Relaxed surfaces of BaAl2Si2O8 (P-3)

Miller indices refer to the conventional cell with roughly a = 5.3 Å, c = 7.8 Å. A slab's termination, or an adsorbate's site, needn't be the most stable one. Unless it was free, the lattice is the bulk crystal's, which may come from another functional.

A (10-11) slab (6 Al, 3 Ba, 24 O and 6 Si atoms), relaxed in r2SCAN:
39
Lattice="5.2977 0 0 2.6489 9.0697 0 0 0 26.6559" pbc="T T F"
O 4.245 0.29 8.034
O 2.695 3.088 8.389
Al 3.089 1.465 8.69
O 2.748 5.769 8.822
O 1.618 0.537 9.01
Si 5.322 0.381 9.261
Ba 5.249 6.733 9.313
Si 2.455 4.331 9.414
O 4.578 1.725 9.935
O 6.183 4.256 9.961
O 2.432 8.194 10.231
Al 4.988 3.262 10.741
O 3.425 4.05 10.748
Al 2.712 7.917 11.923
O 4.206 6.994 12.041
O 5.511 3.013 12.399
O 6.784 6.812 12.518
O 5.337 0.366 12.709
Si 5.335 7.081 13.215
Ba 2.649 4.428 13.328
Si 5.26 1.775 13.441
O 5.258 8.49 13.947
O 3.811 2.044 14.138
O 5.084 5.843 14.257
O 1.091 1.862 14.615
Al 2.586 0.939 14.733
O 1.872 4.806 15.908
Al 5.608 5.594 15.915
O 2.866 0.662 16.425
O 4.413 4.6 16.695
O 6.017 7.131 16.721
Si 2.842 4.525 17.242
Ba 5.346 2.123 17.343
Si 5.273 8.475 17.395
O 3.679 8.319 17.646
O 2.55 3.087 17.834
Al 2.208 7.391 17.966
O 2.603 5.768 18.267
O 6.351 8.566 18.621

A (0001) slab (8 Al, 4 Ba, 32 O and 8 Si atoms), relaxed in r2SCAN:
52
Lattice="5.2977 0 0 0 9.176 0 0 0 31.4474" pbc="T T F"
Ba 5.297 9.165 8.614
O 2.644 0.021 9.492
O 1.298 2.156 9.507
O 3.987 2.156 9.504
O 5.292 4.65 9.473
O 1.241 6.976 9.492
O 4.069 6.986 9.497
Si 2.643 1.533 10.132
Si 0.004 6.108 10.093
Al 5.29 3.106 10.184
Al 2.651 7.6 10.241
O 2.641 1.512 11.718
O 0.01 6.134 11.692
O 5.284 3.055 11.897
O 2.66 7.653 11.936
Al 2.63 1.534 13.424
Al 0.019 6.113 13.395
Si 5.279 3.057 13.483
Si 2.666 7.649 13.523
O 1.068 1.993 14.089
O 3.813 2.652 14.087
O 0.36 4.53 14.083
O 3.787 6.618 14.11
O 1.217 7.188 14.114
O 2.997 9.133 14.119
Ba 2.639 4.615 15.713
Ba 0.01 9.149 15.735
O 4.949 4.631 17.328
O 1.432 6.576 17.333
O 4.159 7.146 17.338
O 2.289 0.058 17.365
O 4.133 1.936 17.36
O 1.581 2.595 17.358
Si 5.28 6.115 17.924
Si 2.667 1.531 17.964
Al 0.019 3.054 18.023
Al 2.63 7.651 18.052
O 5.286 6.111 19.512
O 2.663 1.533 19.551
O 0.008 3.076 19.73
O 2.639 7.63 19.755
Al 5.295 6.164 21.207
Al 2.656 1.482 21.264
Si 0.006 3.055 21.315
Si 2.645 7.656 21.355
O 1.351 2.432 21.941
O 3.96 2.432 21.943
O 0.005 4.567 21.956
O 1.408 6.788 21.956
O 3.877 6.778 21.951
O 2.655 9.114 21.974
Ba 2.65 4.599 22.834

A (10-10) slab (12 Al, 6 Ba, 48 O and 12 Si atoms), relaxed in r2SCAN with the first 32 atoms held:
78
Lattice="7.8237 0 0 0 10.5955 0 0 0 29.5639" pbc="T T F"
O 1.624 0.356 12.436
O 1.624 5.654 12.436
Ba 0 2.649 12.488
O 6.2 4.941 12.54
Ba 0 7.947 12.488
O 6.2 10.239 12.54
Al 2.309 0 14.017
O 4.013 0 14.017
Si 5.6 0 14.017
Al 2.309 5.298 14.017
O 4.013 5.298 14.017
Si 5.6 5.298 14.017
O 6.2 1.458 14.448
O 6.2 6.756 14.448
O 1.624 3.75 14.499
O 1.624 9.048 14.499
O 1.624 1.191 15.116
O 6.2 4.196 15.065
O 1.624 6.489 15.116
O 6.2 9.494 15.065
Si 2.224 2.649 15.547
O 3.811 2.649 15.547
Al 5.514 2.649 15.547
Si 2.224 7.947 15.547
O 3.811 7.947 15.547
Al 5.514 7.947 15.547
O 1.624 3.005 17.024
O 1.624 8.303 17.024
Ba 0 0 17.076
O 6.2 2.293 17.128
Ba 0 5.298 17.076
O 6.2 7.59 17.128
Ba 7.763 10.583 7.908
O 6.923 8.231 8.024
O 6.8 2.203 8.104
O 4.298 2.548 8.994
O 4.347 7.886 8.954
Si 5.939 8.145 9.247
Si 5.905 2.749 9.281
O 6.127 4.255 9.847
O 1.761 0.934 9.873
O 1.774 6.31 9.931
O 6.053 9.66 9.92
Al 3.102 7.466 10.02
Al 3.04 2.21 10.054
O 6.317 7.095 10.505
O 6.257 1.807 10.651
O 2.352 3.646 10.84
O 2.415 8.948 10.81
Al 5.662 5.51 10.905
Al 5.566 0.268 11.017
Si 2.368 5.269 11.023
O 3.901 5.959 11.023
Si 2.374 10.547 11.042
O 3.835 0.735 11.086
O 3.923 1.987 18.541
Si 5.455 2.678 18.541
O 3.989 7.212 18.478
Al 2.258 7.679 18.547
Si 5.45 7.995 18.522
Al 2.162 2.437 18.659
O 5.472 4.301 18.724
O 5.409 9.594 18.754
O 1.567 6.139 18.913
O 1.506 0.852 19.058
Al 4.722 0.48 19.544
Al 4.784 5.736 19.51
O 6.049 1.637 19.633
O 1.771 8.882 19.644
O 1.697 3.692 19.716
O 6.062 7.013 19.691
Si 1.919 5.198 20.283
Si 1.885 10.397 20.317
O 3.477 0.06 20.61
O 3.525 5.399 20.57
O 1.024 5.744 21.46
O 0.901 10.311 21.54
Ba 0.06 7.959 21.656

A (01-11) slab (6 Al, 3 Ba, 24 O and 6 Si atoms), relaxed in r2SCAN:
39
Lattice="5.2977 0 0 -2.6489 9.0697 0 0 0 26.7427" pbc="T T F"
O 1.111 6.164 7.988
Si 2.464 5.471 8.367
O 2.668 3.951 8.523
O -1.677 6.519 8.586
O 2.235 1.043 8.76
Al -0.077 6.288 9.292
Ba 0.017 0.162 9.379
Al 2.617 2.473 9.559
O -0.026 4.808 10.11
O 0.389 7.604 10.295
O 4.196 2.413 10.374
O 1.481 2.805 10.894
Si -0.006 3.459 10.964
Si -0.001 7.911 11.849
O -1.465 8.638 11.878
O 1.092 8.97 12.44
O -0.368 3.72 12.533
O -0.01 6.562 12.691
Al 2.648 8.612 13.179
Ba 2.649 2.321 13.371
Al 0.001 5.099 13.564
O 2.659 7.149 14.051
O 0.368 0.922 14.21
O 1.557 4.742 14.302
O -1.184 5.073 14.865
Si 2.65 5.801 14.894
Si 0.006 1.183 15.779
O 3.817 1.837 15.849
O 1.102 2.228 16.369
O 2.259 6.108 16.447
O 2.675 8.904 16.632
Al 2.681 2.169 17.183
Ba -0.017 4.48 17.364
Al 2.726 7.424 17.451
O 3.063 3.598 17.983
O 2.63 0.691 18.22
O -0.972 7.193 18.157
Si 0.185 8.241 18.375
O 1.538 7.548 18.755

A (11-23) slab (12 Al, 6 Ba, 48 O and 12 Si atoms), relaxed in r2SCAN with the first 28 atoms held:
78
Lattice="9.176 0 0 -4.588 11.1516 0 0 0 26.8065" pbc="T T F"
O -1.529 8.478 11.473
O 1.529 8.336 11.617
O -0.052 1.002 12.023
Si 7.647 0.328 12.2
Al 1.529 0.267 12.261
O 6.548 5.953 12.34
O 2.577 6.017 12.403
O 6.599 1.533 12.546
Ba 0 3.775 12.474
O 2.628 1.597 12.608
Si 1.529 7.223 12.748
Al -1.529 7.283 12.687
O 0.052 6.548 12.925
O 3.059 10.366 13.331
O -3.059 10.224 13.475
O 4.536 2.89 13.881
Si 3.059 2.215 14.059
Al 6.117 2.155 14.12
O 1.96 7.841 14.198
Ba 4.588 5.663 14.332
O -2.011 7.904 14.261
O 2.011 3.421 14.404
O 7.216 3.485 14.467
Al 3.059 9.17 14.545
Si -3.059 9.11 14.606
O 4.64 8.435 14.784
O 3.059 1.101 15.19
O 6.117 0.96 15.334
O 4.324 7.705 7.761
O 2.191 5.96 8.216
O 2.861 3.235 8.377
O 0.257 4.128 8.472
O 7.558 1.843 8.638
Si 2.979 7.324 8.608
Si 1.838 4.388 8.758
Ba 4.214 10.908 8.765
O 2.154 8.687 8.883
Al -1.139 3.375 9.065
Al 5.488 7.454 9.062
O -2.732 8.905 9.167
O 6.397 6.106 9.587
O -0.192 10.035 9.865
O 3.85 6.946 10.017
Ba 4.187 1.926 10.155
Al 1.423 9.442 10.321
Si -1.697 9.532 10.288
O 1.958 4.536 10.401
O 7.36 3.997 10.573
O -2.501 10.919 10.674
O 2.549 10.775 10.778
Si 6.271 5.183 10.899
Al 3.296 5.505 10.934
O 4.77 4.551 11.078
O -0.182 4.886 15.729
Al 1.292 3.933 15.872
Si -1.683 4.255 15.907
O -2.549 9.814 16.029
O 2.501 9.67 16.133
O 6.403 5.44 16.234
O 2.63 4.902 16.405
Al -1.423 11.148 16.486
Si 1.697 11.058 16.519
Ba 0.401 7.512 16.652
O 0.738 2.492 16.79
O 0.192 10.554 16.941
O 7.367 3.332 17.219
O 7.32 0.533 17.64
Al 8.275 1.984 17.744
Al 5.727 6.063 17.741
O 2.434 0.751 17.924
Si 2.75 5.05 18.049
Ba 4.962 9.682 18.042
Si 1.609 2.113 18.198
O -2.97 7.595 18.168
O 4.331 5.31 18.334
O 1.727 6.203 18.429
O 2.397 3.477 18.59
O 0.264 1.733 19.045
